Relaxed surfaces of Nb21S8 (I4/m)

Miller indices refer to the conventional cell with roughly a = 16.9 Å, c = 3.4 Å. A slab's termination, or an adsorbate's site, needn't be the most stable one. Unless it was free, the lattice is the bulk crystal's, which may come from another functional.

A (110) slab (42 Nb and 16 S atoms), relaxed in r2SCAN:
58
Lattice="3.3691 0 0 0 23.8148 0 0 0 26.6874" pbc="T T F"
Nb 0 0.2 7.52
Nb 0 4.223 8.01
Nb 1.685 16.302 7.96
S 1.685 9.674 8.109
S 0 21.681 8.172
Nb 0 14.376 8.497
Nb 1.685 2.167 8.659
S 0 6.866 9.101
S 1.685 18.938 9.193
Nb 0 10.786 9.48
S 1.685 12.696 9.543
Nb 1.685 22.817 9.654
Nb 0 17.179 9.845
S 0 0.833 9.95
Nb 1.685 5.151 9.87
Nb 1.685 8.436 10.31
Nb 0 20.452 10.442
Nb 1.685 14.964 10.811
Nb 0 3.039 11.05
Nb 0 6.355 11.761
Nb 1.685 18.318 11.798
Nb 1.685 11.72 11.855
Nb 0 23.698 12.188
S 0 13.668 12.309
Nb 0 9.513 12.431
S 1.685 1.792 12.548
Nb 1.685 21.454 12.617
Nb 0 16.291 12.927
Nb 1.685 4.406 13.033
Nb 1.685 7.501 13.654
Nb 0 19.431 13.76
S 1.685 10.116 14.14
Nb 1.685 14.268 14.07
Nb 0 2.394 14.256
S 0 22.054 14.378
Nb 0 12.024 14.499
Nb 1.685 0.187 14.832
Nb 0 5.553 14.926
Nb 1.685 17.404 14.89
Nb 0 8.869 15.637
Nb 1.685 20.758 15.876
Nb 0 15.271 16.245
Nb 1.685 3.471 16.377
S 0 11.075 16.738
Nb 1.685 6.756 16.818
Nb 0 18.543 16.842
Nb 1.685 12.905 17.034
S 1.685 23.026 17.145
Nb 0 1.121 17.207
S 1.685 16.784 17.494
S 0 5.041 17.587
Nb 1.685 9.741 18.028
Nb 0 21.346 18.191
S 0 14.041 18.515
S 1.685 2.233 18.578
Nb 0 7.684 18.677
Nb 1.685 19.42 18.727
Nb 0 11.708 19.167

A (130) slab (42 Nb and 16 S atoms), relaxed in r2SCAN with the first 27 atoms held:
58
Lattice="3.3691 0 0 1.6846 26.6257 0 0 0 27.26" pbc="T T F"
Nb 1.685 22.52 11.475
Nb 3.369 25.137 11.741
Nb 1.685 11.565 11.838
Nb 3.369 9.217 12.006
Nb 1.685 1.889 12.141
Nb 1.685 6.949 12.196
Nb 3.369 13.82 12.411
Nb 3.369 4.539 12.469
Nb 1.685 19.508 12.715
Nb 3.369 17.136 12.844
S 3.369 21.318 12.992
S 1.685 24.093 13.333
Nb 0 0 13.63
S 3.369 11.288 13.647
S 1.685 15.337 13.613
S 3.369 2.533 13.927
S 1.685 5.308 14.268
Nb 1.685 9.49 14.416
Nb 3.369 7.118 14.545
Nb 1.685 12.805 14.849
Nb 1.685 22.087 14.791
Nb 3.369 19.677 15.064
Nb 3.369 24.737 15.119
Nb 1.685 17.409 15.254
Nb 3.369 15.061 15.422
Nb 1.685 1.489 15.519
Nb 3.369 4.106 15.785
Nb 3.369 8.832 7.533
S 1.685 10.724 7.695
Nb 1.685 6.579 7.768
S 3.369 13.714 8.008
S 3.369 4.589 8.188
Nb 3.369 16.147 8.371
S 3.369 18.627 8.672
Nb 3.369 11.614 9.43
Nb 1.685 9.083 9.729
Nb 3.369 2.463 9.779
Nb 1.685 14.2 9.796
Nb 3.369 6.771 9.934
Nb 1.685 4.473 10.117
Nb 1.685 17.482 10.179
Nb 3.369 20.124 10.598
S 3.369 15.725 10.848
S 3.369 0.271 10.914
S 1.685 26.348 16.344
S 1.685 10.936 16.63
Nb 1.685 6.873 16.669
Nb 3.369 9.025 16.854
Nb 3.369 22.14 17.15
Nb 3.369 12.713 17.221
Nb 1.685 19.831 17.338
Nb 3.369 17.506 17.534
Nb 1.685 24.15 17.482
Nb 1.685 15.003 17.78
S 1.685 21.995 19.079
Nb 3.369 20.004 19.504
S 3.369 15.809 19.563
Nb 1.685 17.747 19.73

A (521) slab (105 Nb and 40 S atoms), relaxed in r2SCAN with the first 46 atoms held:
145
Lattice="12.9355 0 0 -4.607 16.1125 0 0 0 25.6719" pbc="T T F"
Nb 3.197 9.09 10.845
Nb 1.182 13.291 10.811
Nb 6.237 0.036 10.939
Nb 8.958 1.805 10.889
S 10.821 0.089 11.047
S 0.891 2.08 10.959
Nb 2.952 3.377 10.959
Nb 3.629 11.882 11.024
Nb 8.903 9.67 11.116
S 3.975 1.037 11.204
Nb 5.727 7.604 11.177
Nb 4.188 14.778 11.181
Nb 6.152 10.483 11.272
Nb 8.703 6.562 11.358
S 6.01 12.963 11.406
Nb 10.303 4.179 11.974
S -2.947 11.507 12.542
Nb 11.903 1.795 12.59
S 3.696 7.321 12.744
Nb -3.088 13.987 12.676
Nb 1.943 0.754 12.771
Nb -1.125 9.692 12.766
Nb 7.096 14.8 12.832
S 9.785 8.268 12.901
Nb -0.566 12.588 12.924
Nb 4.719 4.98 12.989
S 6.779 6.278 12.989
Nb 1.434 8.322 13.009
Nb -1.287 6.553 13.059
Nb 1.881 11.179 13.137
Nb -0.134 15.38 13.103
Nb 4.921 2.125 13.231
Nb 7.641 3.894 13.181
S 9.505 2.178 13.339
S -0.425 4.169 13.25
Nb 1.635 5.466 13.251
Nb 2.313 13.972 13.316
Nb 7.586 11.76 13.408
Nb 7.479 0.755 13.473
S 2.659 3.126 13.496
Nb 4.411 9.693 13.469
Nb 4.835 12.572 13.564
Nb 7.386 8.652 13.65
S 4.694 15.052 13.698
Nb 8.987 6.268 14.266
S 8.672 13.596 14.834
Nb 12.91 0.082 7.666
S -0.22 7.355 7.827
S 6.129 2.9 8
S 2.357 0.073 8.223
S -0.526 4.027 8.195
Nb -0.473 9.834 8.215
S 9.441 2.063 8.308
Nb 2.058 8.416 8.382
Nb 0.027 12.65 8.38
S 7.458 14.033 8.43
Nb 4.053 4.238 8.518
Nb 1.465 5.529 8.469
Nb 9.767 10.54 8.518
Nb 1.447 2.42 8.639
Nb 4.407 7.111 8.624
Nb 2.463 11.231 8.587
Nb -2.944 13.723 8.597
Nb 7.368 0.771 8.675
S 0.804 15.065 8.707
Nb 4.33 1.353 8.833
Nb 4.892 9.786 8.768
S 7.254 10.802 8.786
Nb 3.032 13.984 8.77
Nb 5.623 15.771 8.757
Nb 10.187 7.695 8.929
Nb 7.044 5.631 9.031
Nb 7.425 8.339 9.129
Nb 5.492 12.649 9.05
Nb 10.09 4.363 9.236
Nb 11.631 2.073 9.621
Nb -4.321 15.789 10.235
S -1.634 9.37 10.315
Nb -1.73 11.878 10.384
Nb -1.262 14.877 10.391
S 5.067 5.243 10.482
Nb 0.153 7.597 10.468
Nb 8.286 12.661 10.506
S 11.097 6.176 10.592
Nb 0.766 10.483 10.65
Nb 6.019 2.917 10.703
S 8.086 4.172 10.672
Nb 0.032 4.473 10.72
Nb 2.782 6.254 10.721
Nb 10.613 3.888 14.941
S 2.41 9.354 14.997
Nb -4.434 16.084 15.021
Nb 10.366 0.756 15.129
Nb 0.612 2.807 15.073
Nb -2.442 11.743 15.104
S 8.42 10.349 15.161
Nb 0.145 10.397 15.248
Nb -1.897 14.695 15.207
Nb 3.432 7.006 15.329
S 5.481 8.394 15.252
Nb 3.159 1.364 15.373
Nb 10.339 8.666 15.412
Nb 0.541 13.251 15.445
Nb 3.565 4.177 15.525
Nb 6.328 5.971 15.537
S 8.2 4.266 15.647
S -1.722 6.297 15.568
Nb 0.371 7.508 15.573
Nb 0.959 16.084 15.583
Nb 6.199 2.856 15.77
S 1.274 5.177 15.781
Nb 2.94 11.652 15.825
Nb 6.442 13.957 15.769
Nb 3.444 14.689 15.839
S 7.975 1.08 15.922
Nb 6.057 10.752 16.035
Nb 7.666 8.366 16.598
Nb 9.211 6.08 16.997
Nb 11.855 2.086 17.158
Nb -0.732 4.783 17.209
Nb -3.743 13.929 17.19
Nb 9.095 2.738 17.323
Nb 2.023 9.109 17.368
Nb 9.124 10.789 17.446
Nb 4.682 12.84 17.442
Nb 1.464 0.655 17.49
Nb -1.006 9.662 17.544
S 0.926 11.472 17.529
Nb -1.308 12.557 17.478
S 7.446 15.739 17.54
Nb 1.937 3.316 17.624
Nb 4.896 7.944 17.571
Nb 2.318 6.225 17.731
S 7.204 12.403 17.687
Nb -0.721 15.346 17.655
Nb 4.909 16.018 17.698
Nb 4.893 4.926 17.765
S 4.16 10.328 17.811
Nb 1.69 13.906 17.837
Nb 4.296 2.034 17.854
Nb 6.817 0.607 18.021
S 9.814 8.4 17.965
S 6.892 6.452 18.063
S 0.245 7.569 18.265
S 6.571 3.091 18.413

A (141) slab (84 Nb and 32 S atoms), relaxed in r2SCAN:
116
Lattice="12.9355 0 0 3.2907 14.2092 0 0 0 24.6393" pbc="T T F"
S 10.34 5.617 7.346
Nb 5.634 5.563 7.706
Nb 6.995 8.133 7.726
S 8.64 2.579 7.75
S 6.844 10.656 7.77
Nb 7.344 0.43 7.92
Nb 3.786 3.369 7.901
Nb 2.181 1.185 7.975
S 14.441 7.887 7.955
Nb 8.919 12.321 8.163
Nb 12.576 6.18 8.257
S 12.563 1.468 8.497
Nb 10.954 3.508 8.529
Nb 12.332 9.136 8.487
S 10.116 10.214 8.458
Nb 3.58 13.15 8.498
Nb 9.586 7.734 8.576
Nb 14.785 10.359 8.637
Nb 8.166 5.15 8.75
Nb 10.062 0.612 8.756
S 4.608 7.452 8.887
Nb 11.833 12.042 8.936
Nb 6.287 2.895 9.027
Nb 2.612 5.859 9.037
Nb 0.908 3.555 9.142
Nb 4.545 0.639 9.195
Nb 6.095 12.574 9.245
S 14.215 12.623 9.218
Nb 5.061 9.936 9.47
Nb 8.093 9.968 10.006
S 11.533 7.342 10.115
Nb 6.865 7.362 10.163
Nb 8.754 2.309 10.332
Nb 5.132 5.129 10.288
Nb 3.39 2.912 10.446
S 9.922 4.503 10.474
Nb 13.912 7.957 10.526
S 8.297 12.494 10.451
Nb 10.351 14.122 10.463
Nb 1.462 0.738 10.556
S 2.921 9.625 10.712
Nb 12.369 5.205 10.911
Nb 3.367 12.147 10.922
Nb 10.933 9.568 10.979
Nb 13.609 10.857 11.014
Nb 11.52 2.235 11.142
Nb 9.471 6.842 11.37
S 11.361 12.018 11.365
Nb 13.293 13.697 11.421
Nb 3.936 7.543 11.512
S 0.958 3.009 11.558
Nb 7.568 4.55 11.619
Nb 5.845 2.318 11.736
Nb 2.182 5.174 11.74
S 5.941 9.103 11.656
Nb 4.073 0.034 11.935
S 12.398 0.136 12.01
Nb 6.28 11.572 12.01
S 12.815 8.996 12.629
Nb 9.288 11.769 12.629
Nb 8.205 9.099 12.704
Nb 10.095 3.958 12.899
Nb 6.432 6.814 12.903
S 6.337 0.029 12.984
Nb 4.709 4.582 13.021
Nb 8.342 1.589 13.127
S 11.32 6.123 13.081
Nb 2.275 9.644 13.218
Nb 2.806 2.291 13.27
S 4.207 11.323 13.274
Nb 13.692 6.897 13.498
Nb 14.894 12.485 13.625
Nb 12.844 3.928 13.728
Nb 12.201 11.194 13.718
Nb 4.635 13.774 13.661
S 12.647 13.716 13.927
Nb 11.301 1.175 14.113
Nb 10.815 8.394 14.083
S 2.355 4.629 14.165
Nb 8.888 6.221 14.193
Nb 5.217 9.22 14.177
S 7.271 10.848 14.188
Nb 3.523 6.823 14.308
Nb 7.146 4.004 14.352
S 0.744 1.79 14.524
Nb 5.412 1.77 14.476
Nb 7.475 13.374 14.633
Nb 10.507 13.406 15.17
Nb 7.732 8.493 15.444
S 14.289 10.718 15.421
Nb 9.473 10.767 15.394
Nb 11.369 5.577 15.498
Nb 9.665 3.273 15.602
Nb 5.991 6.238 15.612
Nb 3.735 11.299 15.703
S 7.669 1.68 15.752
Nb 4.111 3.982 15.889
Nb 2.215 8.521 15.883
Nb 13.718 12.982 16.002
Nb 2.692 1.399 16.063
Nb 1.323 5.624 16.11
S 12.65 7.665 16.142
Nb 11.988 10.191 16.141
S 5.452 13.127 16.181
Nb 16.171 14.205 16.152
Nb 12.636 2.952 16.382
Nb 6.649 11.021 16.476
S 10.771 1.245 16.684
Nb 8.492 5.763 16.739
Nb 10.097 7.947 16.664
Nb 4.934 8.703 16.719
Nb 5.282 1 16.913
Nb 6.643 3.569 16.933
S 3.637 6.553 16.889
S 8.724 12.685 16.869
S 1.938 3.516 17.293

A (231) slab (84 Nb and 32 S atoms), relaxed in r2SCAN:
116
Lattice="12.026 0 0 1.1798 14.5375 0 0 0 25.7343" pbc="T T F"
S 11.393 8.899 7.495
S 10.254 5.585 7.665
Nb 9.292 3.296 7.817
Nb 3.63 8.286 7.833
S 5.541 9.837 7.782
Nb 4.739 0.616 8.311
Nb 6.242 3.221 8.372
Nb 7.69 5.501 8.437
Nb 5.368 12.367 8.421
S 10.344 13.49 8.385
Nb 10.303 10.952 8.498
Nb 9.316 7.931 8.618
Nb 1.422 9.707 8.714
S 2.979 11.803 8.662
Nb 12.689 12.677 8.814
Nb 12.253 6.905 8.854
Nb 11.701 3.831 9.07
Nb 10.761 0.894 9.168
Nb 4.585 5.199 9.165
Nb 6.051 7.66 9.235
Nb 3.143 2.635 9.317
S 1.98 4.963 9.265
Nb 7.513 10.17 9.323
Nb 3.212 14.248 9.356
Nb 8.147 12.917 9.459
S 6.838 0.922 9.559
S 0.864 1.847 9.852
Nb 2.807 7.222 10.023
Nb 4.198 9.938 10.029
Nb 8.508 2.818 10.217
Nb 9.865 5.381 10.246
S 11.874 10.763 10.321
S 10.735 7.698 10.574
S 5.983 11.704 10.615
Nb 5.782 14.327 10.848
Nb 5.356 2.515 10.897
Nb 10.808 12.925 10.914
Nb 6.707 5.011 10.992
Nb 8.14 7.461 11.121
Nb 9.721 9.962 11.202
Nb 1.956 11.724 11.191
S 9.621 0.895 11.335
Nb 0.803 8.824 11.402
Nb 0.017 0.026 11.476
Nb 12.355 5.729 11.598
Nb 11.265 2.822 11.699
S 3.564 13.614 11.722
Nb 3.464 4.6 11.826
Nb 5.045 7.117 11.848
Nb 2.374 1.615 11.992
Nb 6.494 9.537 12.003
Nb 7.392 0.319 12.093
Nb 7.922 12.045 12.095
S 7.244 2.824 12.463
S 2.459 6.833 12.469
S 1.315 3.803 12.765
Nb 3.289 9.176 12.767
Nb 4.737 11.747 12.792
Nb 8.94 4.704 12.942
Nb 10.389 7.275 12.967
S 12.363 12.649 12.969
S 11.219 9.618 13.266
S 6.434 13.628 13.271
Nb 5.106 1.595 13.641
Nb 5.755 4.406 13.64
Nb 10.124 0.299 13.743
Nb 7.183 6.914 13.731
Nb 8.632 9.334 13.886
Nb 10.214 11.851 13.909
S 10.113 2.837 14.012
Nb 2.413 13.629 14.035
Nb 1.323 10.722 14.136
Nb 0.455 1.888 14.258
Nb 0.848 7.627 14.332
S 2.877 1.019 14.399
Nb 11.722 4.728 14.543
Nb 3.957 6.489 14.532
Nb 5.538 8.991 14.613
Nb 6.97 11.44 14.742
Nb 2.869 3.526 14.821
Nb 8.322 13.936 14.837
Nb 7.896 2.125 14.887
S 7.695 4.747 15.12
S 2.943 8.754 15.16
S 1.804 5.689 15.414
Nb 3.813 11.071 15.489
Nb 5.17 13.633 15.517
Nb 9.48 6.513 15.705
Nb 10.87 9.229 15.711
S 11.634 0.067 15.882
S 5.66 0.992 16.175
Nb 5.53 3.535 16.275
Nb 10.466 2.203 16.378
Nb 6.165 6.282 16.411
Nb 10.534 13.816 16.418
Nb 7.627 8.791 16.499
S 11.698 11.489 16.469
Nb 1.737 1.02 16.566
Nb 9.092 11.252 16.569
Nb 1.977 12.62 16.664
Nb 0.988 3.774 16.92
Nb 1.425 9.546 16.88
Nb 12.256 6.745 17.02
S 10.699 4.649 17.072
Nb 4.362 8.52 17.116
Nb 3.375 5.499 17.236
S 3.334 2.961 17.349
Nb 8.31 4.084 17.313
Nb 5.987 10.95 17.297
Nb 7.759 1.298 17.424
Nb 7.435 13.23 17.362
Nb 10.047 8.165 17.901
Nb 4.385 13.155 17.917
S 8.137 6.615 17.953
S 3.424 10.867 18.07
S 2.285 7.552 18.239

A (431) slab (105 Nb and 40 S atoms), relaxed in r2SCAN:
145
Lattice="12.026 0 0 -1.6518 16.6766 0 0 0 26.0541" pbc="T T F"
S 8.531 14.683 7.262
S 10.474 10.316 7.393
S 5.357 16.161 7.623
Nb 11.512 3.36 7.737
Nb 8.889 12.216 7.809
S 1.516 4.989 7.935
S 9.815 6.948 7.937
Nb 11.242 0.236 8.052
Nb 6.328 13.819 8.141
Nb 9.255 4.533 8.164
Nb 7.172 6.491 8.231
Nb 8.444 1.853 8.261
Nb 6.162 3.916 8.307
Nb 8.381 9.119 8.272
Nb -1.199 14.414 8.316
Nb 5.255 1.141 8.392
Nb 5.045 8.263 8.427
Nb 6.131 10.924 8.352
Nb 4.079 5.635 8.45
Nb 1.903 7.412 8.638
Nb 2.786 10.148 8.572
S 4.107 12.364 8.582
Nb 3.016 2.99 8.718
S 1.217 13.945 8.742
S 0.945 1.719 8.838
Nb 3.486 14.899 8.815
Nb -0.009 11.704 8.855
Nb 0.822 16.473 9.006
Nb -0.574 8.752 9.132
Nb -0.56 5.656 9.713
S 9.597 0.395 9.822
S 9.995 12.584 9.908
Nb 8.412 14.561 9.886
S 6.822 1.97 10.092
Nb 10.776 2.646 10.169
Nb 5.745 16.188 10.265
Nb 9.018 6.939 10.397
Nb 7.782 11.547 10.394
Nb 8.066 4.167 10.535
Nb 6.752 8.753 10.548
S 9.366 9.404 10.467
Nb 0.007 0.035 10.627
Nb 5.814 6.098 10.631
Nb 5.465 13.335 10.627
Nb 4.881 3.417 10.697
Nb 4.536 10.626 10.677
Nb 2.225 12.552 10.715
Nb 3.646 7.917 10.78
Nb 2.573 5.2 10.927
S 1.057 7.232 10.908
Nb 1.422 9.712 10.89
Nb 4.595 0.577 10.975
Nb -0.389 14.066 11.04
S 3.473 14.687 11.236
Nb 1.908 2.11 11.28
S 0.38 4.142 11.401
Nb -1.036 11.049 11.485
S 0.724 16.284 11.457
Nb 10.99 7.954 12.133
S 9.189 2.722 12.225
S 9.527 14.879 12.2
Nb 9.635 0.218 12.342
S 6.349 4.296 12.506
Nb 6.963 1.798 12.612
Nb 10.313 4.982 12.595
Nb 8.497 9.283 12.768
S 8.819 11.741 12.795
Nb 7.347 13.858 12.796
Nb 7.616 6.508 12.919
Nb 6.255 11.093 12.915
Nb 11.554 2.336 13.027
Nb 5.346 8.439 12.98
Nb 5.031 15.648 12.955
Nb 4.4 5.7 13.1
Nb 3.176 10.254 13.139
Nb 4.085 12.908 13.074
Nb 1.814 14.84 13.135
Nb 2.083 7.49 13.258
S 0.611 9.607 13.259
Nb 0.934 12.065 13.287
Nb 4.119 2.873 13.442
S 4.733 0.375 13.548
Nb -0.883 16.365 13.459
Nb 1.447 4.453 13.712
S 1.893 1.949 13.829
S -0.097 6.469 13.855
Nb 10.466 13.394 13.921
S 8.706 5.064 14.598
Nb 10.467 10.299 14.569
S 10.702 0.529 14.653
Nb 9.174 2.561 14.774
S 5.957 6.66 14.818
Nb 9.819 7.282 15.014
Nb 6.487 4.094 15.08
S 8.374 14.116 15.146
Nb 6.858 16.147 15.127
Nb 8.008 11.636 15.164
Nb 7.205 8.796 15.339
Nb 5.785 13.431 15.274
Nb 6.202 1.254 15.357
Nb 11.075 4.636 15.427
Nb 3.966 8.013 15.427
Nb 4.894 10.722 15.377
Nb 3.617 15.249 15.423
Nb 3.016 0.504 15.519
Nb 2.678 12.595 15.506
S 0.064 11.943 15.587
Nb 1.649 9.8 15.66
Nb 0.412 14.409 15.657
Nb 3.686 5.159 15.789
Nb 0.306 2.025 15.885
S 4.26 2.701 15.962
S -0.564 8.764 16.146
S 1.485 4.276 16.233
Nb 1.019 6.787 16.168
Nb 9.99 15.692 16.341
Nb 10.005 12.596 16.922
Nb 8.608 4.875 17.048
S 10.137 2.952 17.216
Nb 5.944 6.448 17.239
Nb 9.439 9.644 17.199
Nb 8.066 1.681 17.336
S 8.213 7.403 17.312
Nb 7.528 13.936 17.416
S 5.323 8.984 17.473
Nb 6.644 11.199 17.482
Nb 4.386 13.085 17.627
Nb 5.351 15.713 17.604
Nb 4.921 0.755 17.747
Nb 5.827 3.53 17.662
Nb 10.629 6.933 17.738
Nb 3.3 10.424 17.702
Nb 2.638 2.819 17.793
Nb 1.049 12.228 17.782
Nb 2.258 14.857 17.823
Nb 1.827 0.138 17.89
Nb 3.102 7.529 17.913
Nb -0.159 4.435 18.002
S -0.385 14.4 18.117
S 7.915 16.359 18.119
Nb 0.542 9.132 18.246
Nb 11.596 1.311 18.317
S 4.073 5.187 18.431
S -1.043 11.031 18.661
S 0.899 6.664 18.793

A (310) slab (42 Nb and 16 S atoms), relaxed in r2SCAN:
58
Lattice="3.3691 0 0 1.6846 26.6257 0 0 0 24.914" pbc="T T F"
S 3.369 23.282 7.398
Nb 1.685 21.314 7.51
S 3.369 19.393 7.561
S 1.685 9.076 7.901
Nb 1.685 11.646 7.881
Nb 3.369 25.698 8.042
S 1.685 1.81 8.173
Nb 3.369 16.887 8.495
Nb 3.369 13.458 8.906
Nb 3.369 3.6 9.014
Nb 3.369 7.494 9
Nb 1.685 23.833 9.292
Nb 3.369 10.273 9.549
Nb 1.685 18.742 9.491
Nb 3.369 21.27 9.524
Nb 3.369 0.477 9.571
Nb 1.685 15.451 10.106
Nb 1.685 5.595 10.335
Nb 1.685 2.373 10.841
Nb 1.685 12.222 11.018
S 3.369 23.127 11.188
Nb 1.685 8.706 11.281
S 3.369 14.122 11.445
S 3.369 19.563 11.37
Nb 3.369 25.588 11.383
S 3.369 6.857 11.68
Nb 3.369 17.151 11.691
Nb 1.685 21.364 12.041
Nb 3.369 4.254 12.189
Nb 3.369 1.071 12.725
Nb 3.369 10.587 12.873
Nb 1.685 14.8 13.223
S 1.685 25.094 13.234
Nb 1.685 6.362 13.531
S 1.685 12.388 13.544
S 1.685 17.829 13.469
Nb 3.369 23.245 13.633
S 1.685 8.824 13.726
Nb 3.369 19.728 13.896
Nb 1.685 2.952 14.073
Nb 3.369 26.356 14.579
Nb 3.369 16.5 14.807
Nb 3.369 4.848 15.343
Nb 1.685 10.681 15.39
Nb 3.369 13.209 15.423
Nb 1.685 21.677 15.365
Nb 3.369 8.118 15.622
Nb 3.369 1.725 15.9
Nb 1.685 24.457 15.914
Nb 1.685 18.493 16.008
Nb 1.685 15.064 16.419
S 1.685 3.515 16.741
Nb 1.685 6.253 16.872
Nb 3.369 20.305 17.033
S 3.369 22.875 17.013
Nb 3.369 10.637 17.404
S 1.685 12.558 17.353
S 1.685 8.669 17.516

A (501) slab (105 Nb and 40 S atoms), relaxed in r2SCAN:
145
Lattice="14.5853 0 0 4.8641 13.7503 0 0 0 27.2252" pbc="T T F"
Nb 12.418 9.248 7.734
S 3.954 5.521 7.892
S 8.34 7.267 7.989
Nb 14.247 11.233 8.094
S 15.386 6.541 8.396
Nb 16.192 13.123 8.449
Nb 5.906 7.057 8.479
S 10.195 10.17 8.52
Nb 3.213 3.203 8.67
S 6.511 11.706 8.728
Nb 11.745 12.115 8.802
Nb 13.395 1.566 8.879
Nb 5.756 4.071 8.873
Nb 3.011 7.693 8.887
S 10.948 1.899 9.023
Nb 7.75 9.5 8.963
Nb 14.513 4.179 9.057
Nb 11.465 4.375 9.078
Nb 12.972 6.862 9.117
Nb 4.868 9.862 9.109
Nb 8.909 12.37 9.196
Nb 8.799 0.437 9.265
S 7.803 2.723 9.304
S 3.17 0.874 9.39
Nb 8.573 5.162 9.403
Nb 5.701 1.2 9.538
Nb 14.88 8.868 9.458
Nb 10.236 7.679 9.713
Nb 16.84 10.843 9.828
Nb 12.316 9.785 10.29
Nb 18.83 12.919 10.338
S 1.878 4.18 10.467
Nb 4.008 5.585 10.55
S 6.49 5.896 10.512
Nb 14.31 11.808 10.688
Nb 1.075 1.819 10.769
S 13.386 5.135 10.898
Nb 11.358 0.144 10.991
Nb 15.607 6.409 11.02
Nb 5.713 8.149 11.108
S 8.308 8.529 11.092
Nb 9.696 10.613 11.063
Nb 12.717 2.637 11.216
Nb 3.878 2.702 11.197
Nb 9.556 2.914 11.171
Nb 6.859 11.068 11.323
Nb 17.524 8.606 11.448
S 4.373 10.642 11.405
Nb 11.619 12.814 11.423
Nb 11.018 5.397 11.453
Nb 6.653 3.659 11.578
S 8.973 0.487 11.702
Nb 12.968 7.505 11.846
Nb 8.621 13.63 11.767
S 6.106 13.316 11.915
S 5.867 1.307 11.997
Nb 8.328 6.229 12.121
Nb 14.915 9.51 12.224
Nb 10.393 8.353 12.632
Nb 16.958 11.615 12.728
S 4.599 4.55 12.825
S 14.574 2.808 12.86
Nb 2.101 4.23 12.997
Nb 12.347 10.404 12.995
Nb 13.781 0.428 13.196
S 11.46 3.707 13.222
Nb 13.68 5.056 13.392
S 6.316 7.237 13.432
Nb 7.743 9.282 13.383
Nb 14.286 12.521 13.442
Nb 3.787 6.752 13.499
Nb 10.812 1.26 13.6
Nb 1.946 1.376 13.613
Nb 7.665 1.491 13.625
Nb 4.968 9.749 13.726
Nb 9.055 3.98 13.783
Nb 15.597 7.22 13.843
S 17.025 9.265 13.793
Nb 9.66 11.445 13.833
Nb 4.696 2.323 14.029
S 11.88 12.794 14.003
Nb 10.993 6.097 14.23
Nb 6.655 12.272 14.228
S 18.741 11.952 14.4
S 8.767 13.693 14.366
Nb 6.383 4.886 14.497
Nb 12.947 8.148 14.593
Nb 8.425 6.991 15.001
Nb 15.013 10.272 15.104
S 12.61 1.444 15.228
S 2.649 3.185 15.31
Nb 10.372 8.997 15.379
S 9.503 2.264 15.524
Nb 14.72 2.871 15.458
Nb 16.687 12.842 15.647
Nb 11.721 3.688 15.803
S 4.382 5.86 15.821
Nb 5.817 7.896 15.777
Nb 12.322 11.104 15.772
Nb 16.481 5.433 15.902
Nb 14.599 0.049 16.028
Nb 5.76 0.114 16.01
S 15.033 7.972 16.134
Nb 3.042 8.352 16.117
Nb 13.785 13.587 16.055
Nb 7.118 2.607 16.234
Nb 13.645 5.888 16.162
Nb 7.734 10.092 16.205
S 9.954 11.366 16.328
Nb 2.816 0.932 16.456
Nb 9.031 4.693 16.538
S 16.85 10.605 16.713
Nb 4.747 10.917 16.676
S 6.877 12.321 16.758
Nb 4.511 3.583 16.888
Nb 11.024 6.716 16.935
Nb 6.5 5.658 17.397
Nb 13.105 8.823 17.512
Nb 12.775 1.551 17.687
S 0.721 1.877 17.835
Nb 8.46 7.634 17.768
Nb 14.767 11.34 17.822
S 10.673 0.028 17.921
Nb 9.678 2.314 17.96
Nb 14.432 4.131 18.029
Nb 3.888 6.64 18.117
Nb 10.368 9.639 18.108
Nb 11.875 12.126 18.147
S 7.529 0.852 18.202
Nb 8.827 12.322 18.168
Nb 5.082 1.185 18.347
Nb 15.591 7.002 18.262
Nb 5.744 8.808 18.338
Nb 11.596 4.386 18.423
Nb 17.584 12.431 18.352
S 2.245 4.795 18.497
Nb 5.542 13.298 18.555
S 13.146 6.331 18.705
Nb 17.435 9.444 18.746
Nb 7.148 3.378 18.776
S 7.955 9.961 18.829
Nb 9.093 5.269 19.131
S 15.001 9.234 19.236
S 4.801 10.98 19.334
Nb 10.923 7.253 19.491
